Relaxed crystal structures

K2PbCl6 (P21/c), relaxed in HSEsol:
{"group": "P2_1/c", "cell": {"a": 7.106, "b": 7.465, "c": 12.149, "beta": 124.84}, "sites": [["K", "4e", 0.2707, 0.0709, 0.7505], ["Pb", "2a", 0, 0, 0], ["Cl", "4e", 0.1675, 0.0122, 0.2453], ["Cl", "4e", 0.2242, 0.7185, 0.036], ["Cl", "4e", 0.3286, 0.1875, 0.0403]]}

K2PdCl6 (Fm-3m), relaxed in HSEsol:
{"group": "Fm-3m", "cell": {"a": 9.69}, "sites": [["K", "8c", 0.25, 0.25, 0.25], ["Pd", "4a", 0, 0, 0], ["Cl", "24e", 0.2365, 0, 0]]}

K2Nb3Cl9 (C2/m), relaxed in HSEsol:
{"group": "C2/m", "cell": {"a": 10.003, "b": 16.634, "c": 9.552, "beta": 115.02}, "sites": [["K", "8j", 0.6069, 0.1612, 0.3243], ["Nb", "4i", 0.8761, 0, 0.1246], ["Nb", "8j", 0.1328, 0.0866, 0.1419], ["Cl", "4i", 0.7209, 0, 0.2784], ["Cl", "8j", 0.3022, 0.1957, 0.3249], ["Cl", "4i", 0.3159, 0, 0.3341], ["Cl", "4g", 0, 0.2054, 0], ["Cl", "8j", 0.0116, 0.1023, 0.3133], ["Cl", "8j", 0.3025, 0.1035, 1.0204]]}

K3W2Cl9 (P63/m), relaxed in HSEsol:
{"group": "P6_3/m", "cell": {"a": 7.244, "c": 15.848}, "sites": [["K", "2a", 0, 0, 0.25], ["K", "4f", "1/3", "2/3", 0.5717], ["W", "4f", "1/3", "2/3", 0.3229], ["Cl", "6h", 0.4392, 0.4289, 0.25], ["Cl", "12i", 0.118, 0.3559, 0.4048]]}

K3W2Cl9 (P63/m), relaxed in r2SCAN:
{"group": "P6_3/m", "cell": {"a": 7.298, "c": 15.88}, "sites": [["K", "2a", 0, 0, 0.25], ["K", "4f", "1/3", "2/3", 0.5746], ["W", "4f", "1/3", "2/3", 0.3235], ["Cl", "6h", 0.4422, 0.4277, 0.25], ["Cl", "12i", 0.1196, 0.3552, 0.4059]]}

KAuCl3 (C2/m), relaxed in HSEsol:
{"group": "C2/m", "cell": {"a": 11.347, "b": 6.735, "c": 8.278, "beta": 116.62}, "sites": [["K", "4i", 0.2198, 0, 0.7388], ["Au", "2a", 0, 0, 0], ["Au", "2d", 0, 0.5, 0.5], ["Cl", "4i", 0.223, 0, 0.1183], ["Cl", "8j", 0.0603, 0.2602, 0.3569]]}

K2CuAuCl6 (C2/m), relaxed in HSEsol:
{"group": "C2/m", "cell": {"a": 11.574, "b": 6.729, "c": 7.764, "beta": 118.5}, "sites": [["K", "4i", 0.2278, 0, 0.7416], ["Cu", "2a", 0, 0, 0], ["Au", "2d", 0, 0.5, 0.5], ["Cl", "4i", 0.2075, 0, 0.1224], ["Cl", "8j", 0.0518, 0.2603, 0.3389]]}

KAgCl3 (P21/c), relaxed in HSEsol:
{"group": "P2_1/n", "cell": {"a": 6.961, "b": 7.05, "c": 10.419, "beta": 93.22}, "sites": [["K", "4e", 0.5194, 0.0511, 0.7422], ["Ag", "2a", 0, 0, 0], ["Ag", "2d", 0, 0, 0.5], ["Cl", "4e", 0.9284, 0.0066, 0.2742], ["Cl", "4e", 0.2016, 0.7282, 0.0351], ["Cl", "4e", 0.2711, 0.2024, 0.0397]]}

K2PdICl4 (P21/c), relaxed in r2SCAN:
{"group": "P2_1/c", "cell": {"a": 11.359, "b": 11.273, "c": 8.759, "beta": 120.99}, "sites": [["K", "4e", 0.2356, 0.2418, 0.3782], ["K", "4e", 0.2466, 0.8206, 0.4894], ["Pd", "2a", 0, 0, 0], ["Pd", "2b", 0.5, 0, 0], ["I", "4e", 0.2816, -0.0041, 0.1338], ["Cl", "4e", 0.9953, 0.2064, -0.0371], ["Cl", "4e", 1.0334, 1.0237, 0.2846], ["Cl", "4e", 0.5481, 0.1965, 0.0954], ["Cl", "4e", 0.6638, 0.9376, 0.2865]]}

K2PdICl4 (P21/c), relaxed in HSEsol:
{"group": "P2_1/c", "cell": {"a": 11.596, "b": 10.871, "c": 9.212, "beta": 125.4}, "sites": [["K", "4e", 0.2307, 0.2533, 0.3936], ["K", "4e", 0.2532, 0.8145, 0.499], ["Pd", "2a", 0, 0, 0], ["Pd", "2b", 0.5, 0, 0], ["I", "4e", 0.2812, 1.0012, 0.1793], ["Cl", "4e", 0.9939, 0.2107, 0.9705], ["Cl", "4e", 0.0167, 0.019, 0.2602], ["Cl", "4e", 0.5501, 0.201, 0.0896], ["Cl", "4e", 0.6733, 0.9374, 0.2843]]}

K2BiCl6 (P21/c), relaxed in r2SCAN:
{"group": "P2_1/c", "cell": {"a": 7.139, "b": 7.712, "c": 12.165, "beta": 124.42}, "sites": [["K", "4e", 0.2747, 0.0809, 0.7491], ["Bi", "2a", 0, 0, 0], ["Cl", "4e", 0.1638, 0.0182, 0.2527], ["Cl", "4e", 0.226, 0.7123, 0.0414], ["Cl", "4e", 0.3452, 0.1832, 0.0443]]}

K2SbCl6 (P-1), relaxed in HSEsol:
{"group": "P-1", "cell": {"a": 7.212, "b": 7.506, "c": 9.982, "alpha": 90.48, "beta": 91.09, "gamma": 88.91}, "sites": [["K", "2i", 0.5236, 0.0756, 0.72], ["K", "2i", 0.0038, 0.5704, 0.7153], ["Sb", "1a", 0, 0, 0], ["Sb", "1h", 0.5, 0.5, 0.5], ["Cl", "2i", 0.9168, 0.0051, 0.2285], ["Cl", "2i", 0.1848, 0.7404, 0.0386], ["Cl", "2i", 0.258, 0.1811, 0.0537], ["Cl", "2i", 0.5733, 0.5181, 0.2426], ["Cl", "2i", 0.2997, 0.2131, 0.4607], ["Cl", "2i", 0.2038, 0.7045, 0.4585]]}

K2SbBrCl5 (P-1), relaxed in HSEsol:
{"group": "P-1", "cell": {"a": 7.228, "b": 7.596, "c": 9.987, "alpha": 90.4, "beta": 90.53, "gamma": 88.57}, "sites": [["K", "2i", 0.5421, 0.0808, 0.7206], ["K", "2i", 0.002, 0.5629, 0.7195], ["Sb", "1a", 0, 0, 0], ["Sb", "1h", 0.5, 0.5, 0.5], ["Br", "2i", 0.9184, -0.0075, 0.2448], ["Cl", "2i", 0.189, 0.7407, 0.0292], ["Cl", "2i", 0.2581, 0.1792, 0.0542], ["Cl", "2i", 0.5709, 0.5219, 0.2429], ["Cl", "2i", 0.3031, 0.215, 0.4625], ["Cl", "2i", 0.2005, 0.6995, 0.4634]]}

CsKSbCl6 (P-1), relaxed in HSEsol:
{"group": "P-1", "cell": {"a": 7.305, "b": 7.366, "c": 10.296, "alpha": 91.55, "beta": 91.42, "gamma": 90.37}, "sites": [["K", "2i", 0.5065, 0.0303, 0.6954], ["Cs", "2i", 0.0101, 0.4936, 0.7296], ["Sb", "1a", 0, 0, 0], ["Sb", "1h", 0.5, 0.5, 0.5], ["Cl", "2i", 0.9646, -0.0034, 0.2286], ["Cl", "2i", 0.2236, 0.769, 0.0154], ["Cl", "2i", 0.2335, 0.2235, 0.0289], ["Cl", "2i", 0.5014, 0.5367, 0.2466], ["Cl", "2i", 0.2515, 0.2406, 0.4807], ["Cl", "2i", 0.2528, 0.7574, 0.5115]]}

K4Sb2Br3Cl9 (P-1), relaxed in HSEsol:
{"group": "P-1", "cell": {"a": 7.24, "b": 7.535, "c": 20.211, "alpha": 90.66, "beta": 91.04, "gamma": 88.98}, "sites": [["K", "2i", 0.5229, 0.0757, 0.3621], ["K", "2i", 0.4663, 0.9226, 0.1458], ["K", "2i", 0.0022, 0.5678, 0.3608], ["K", "2i", 0.9914, 0.4387, 0.1469], ["Sb", "1a", 0, 0, 0], ["Sb", "1b", 0, 0, 0.5], ["Sb", "2i", 0.4979, 0.4996, 0.2547], ["Br", "2i", 0.9251, 0.9937, 0.123], ["Br", "2i", 0.2013, 0.7211, 0.0149], ["Br", "2i", 0.2776, 0.1951, 0.0269], ["Cl", "2i", 0.9181, 0.0068, 0.6129], ["Cl", "2i", 0.1825, 0.7403, 0.5188], ["Cl", "2i", 0.2587, 0.179, 0.5263], ["Cl", "2i", 0.5656, 0.5178, 0.1273], ["Cl", "2i", 0.4259, 0.4801, 0.3815], ["Cl", "2i", 0.2969, 0.2168, 0.2353], ["Cl", "2i", 0.6996, 0.7865, 0.2735], ["Cl", "2i", 0.2033, 0.7041, 0.2362], ["Cl", "2i", 0.7933, 0.2959, 0.2739]]}

K4Sb2Br3Cl9 (P-1), relaxed in HSEsol:
{"group": "P-1", "cell": {"a": 7.358, "b": 7.675, "c": 19.963, "alpha": 90.6, "beta": 90.76, "gamma": 89.08}, "sites": [["K", "2i", 0.0152, 0.5695, 0.1171], ["K", "2i", 0.4988, 0.0662, 0.1147], ["K", "2i", 0.0226, 0.5846, 0.6093], ["K", "2i", 0.5038, 0.0816, 0.6056], ["Sb", "1a", 0, 0, 0], ["Sb", "1b", 0, 0, 0.5], ["Sb", "2i", 0.4972, 0.4946, 0.2539], ["Br", "2i", 0.0615, 0.007, 0.8622], ["Br", "2i", 0.2121, 0.2935, 0.0168], ["Br", "2i", 0.3006, 0.7831, 0.0196], ["Cl", "2i", 0.087, 0.0229, 0.3729], ["Cl", "2i", 0.1881, 0.2859, 0.5229], ["Cl", "2i", 0.2935, 0.8059, 0.5236], ["Cl", "2i", 0.413, 0.5046, 0.3679], ["Cl", "2i", 0.5819, 0.4843, 0.1398], ["Cl", "2i", 0.6736, 0.2386, 0.2741], ["Cl", "2i", 0.3207, 0.7506, 0.2335], ["Cl", "2i", 0.7536, 0.6691, 0.2799], ["Cl", "2i", 0.2417, 0.32, 0.2272]]}

K4Sb2Br3Cl9 (P1), relaxed in HSEsol:
{"group": "P1", "cell": {"a": 10.279, "b": 10.295, "c": 12.663, "alpha": 113.56, "beta": 65.93, "gamma": 89.13}, "sites": [["K", "1a", 0.95, 0.15, 0.75], ["K", "1a", 0.3635, 0.6295, 0.7418], ["K", "1a", 0.0962, 0.8924, 0.2555], ["K", "1a", 0.6044, 0.3335, 0.2452], ["K", "1a", 0.9455, 0.6458, 0.7357], ["K", "1a", 0.3717, 0.168, 0.7442], ["K", "1a", 0.1163, 0.3171, 0.2681], ["K", "1a", 0.6263, 0.8981, 0.2371], ["Sb", "1a", 0.0135, 0.0047, -0.0031], ["Sb", "1a", 0.5172, 0.5047, 0.0007], ["Sb", "1a", 0.2653, 0.253, 0.4957], ["Sb", "1a", 0.7583, 0.7472, 0.503], ["Br", "1a", 0.8505, 0.1419, 0.2639], ["Br", "1a", 0.1728, 0.8702, 0.7306], ["Br", "1a", 0.9758, 0.7461, 0.0163], ["Br", "1a", 0.0474, 0.2723, 1.0013], ["Br", "1a", 0.269, 0.9738, 0.0151], ["Br", "1a", 0.7649, 0.0175, 0.9592], ["Cl", "1a", 0.39, 0.6706, 0.223], ["Cl", "1a", 0.6447, 0.3402, 0.7775], ["Cl", "1a", 0.4392, 0.309, 0.0461], ["Cl", "1a", 0.5969, 0.6987, 0.9533], ["Cl", "1a", 0.7272, 0.4632, 0.0269], ["Cl", "1a", 0.3052, 0.5443, 0.976], ["Cl", "1a", 0.1248, 0.398, 0.7494], ["Cl", "1a", 0.406, 0.1114, 0.2446], ["Cl", "1a", 0.4981, 0.3115, 0.5245], ["Cl", "1a", 0.0148, 0.197, 0.4916], ["Cl", "1a", 0.3148, 0.0123, 0.5056], ["Cl", "1a", 0.235, 0.4918, 0.4641], ["Cl", "1a", 0.5843, 0.8796, 0.7215], ["Cl", "1a", 0.9314, 0.6134, 0.2834], ["Cl", "1a", 0.9517, 0.8209, 0.5543], ["Cl", "1a", 0.5675, 0.6717, 0.4492], ["Cl", "1a", 0.7856, 0.5414, 0.5393], ["Cl", "1a", 0.734, 0.9537, 0.4663]]}
